Relaxed structures: Fm-3m Cu(100) on Fm-3m YN(100)

2 cells of Cu(100) on 1 of YN(100), with [010] along [011]; the film is strained by −3.2% and −3.2% in the plane and +3.9% along its normal. The learned potential PET-MAD placed the film on the substrate, for up to three pairs of terminations. DFT then relaxed up to 6 Å on each side of the interface, with the rest of the substrate held and the rest of the film rigid, and the same atoms of each slab alone.

The interface (14 Cu, 10 N and 10 Y atoms), relaxed in r2SCAN+rVV10:
34
Lattice="3.4554 0 0 0 3.4554 0 0 0 50.4" pbc="T T F"
Y 1.728 1.726 7.522
N 3.451 3.452 7.559
Y 0.003 0 9.903
N 1.723 1.727 9.886
N 0 0 12.356
Y 1.728 1.728 12.356
Y 0 0 14.799
N 1.728 1.728 14.799
N 0 0 17.243
Y 1.728 1.728 17.243
Y 0 0 19.686
N 1.728 1.728 19.686
N 0 0 22.129
Y 1.728 1.728 22.129
Y 0 0 24.573
N 1.728 1.728 24.573
N 3.454 0.002 27.028
Y 1.727 1.729 27.007
Y 3.454 0.003 29.405
N 1.724 1.733 29.394
Cu 1.722 1.736 31.45
Cu 3.449 0.011 32.111
Cu 1.72 0.012 33.749
Cu 3.448 1.74 33.749
Cu 3.447 0.013 35.604
Cu 1.719 1.741 35.588
Cu 1.719 0.013 37.435
Cu 3.447 1.741 37.435
Cu 3.447 0.014 39.263
Cu 1.719 1.742 39.263
Cu 1.717 0.012 41.103
Cu 3.445 1.74 41.103
Cu 3.445 0.012 42.897
Cu 1.717 1.739 42.897

The slab of Fm-3m YN(100) alone (10 N and 10 Y atoms), relaxed in r2SCAN+rVV10:
20
Lattice="3.4554 0 0 0 3.4554 0 0 0 35.84" pbc="T T F"
Y 1.728 1.726 6.975
N 3.451 3.452 7.012
N 1.723 1.727 9.339
Y 0.003 0 9.356
N 0 0 11.809
Y 1.728 1.728 11.809
Y 0 0 14.253
N 1.728 1.728 14.253
N 0 0 16.696
Y 1.728 1.728 16.696
Y 0 0 19.139
N 1.728 1.728 19.139
N 0 0 21.583
Y 1.728 1.728 21.583
Y 0 0 24.026
N 1.728 1.728 24.026
N 3.455 0 26.498
Y 1.728 1.727 26.481
N 1.724 1.728 28.822
Y 0.001 3.454 28.865

The strained slab of Fm-3m Cu(100) alone (14 Cu atoms), relaxed in r2SCAN+rVV10:
14
Lattice="3.4554 0 0 0 3.4554 0 0 0 24" pbc="T T F"
Cu 3.443 0.018 6.496
Cu 1.716 1.746 6.495
Cu 1.716 0.018 8.306
Cu 3.444 1.746 8.306
Cu 3.445 0.018 10.161
Cu 1.717 1.746 10.161
Cu 1.718 0.018 12.002
Cu 3.445 1.746 12.002
Cu 3.445 0.019 13.83
Cu 1.718 1.746 13.83
Cu 1.715 0.017 15.669
Cu 3.443 1.744 15.669
Cu 3.443 0.016 17.464
Cu 1.716 1.744 17.464
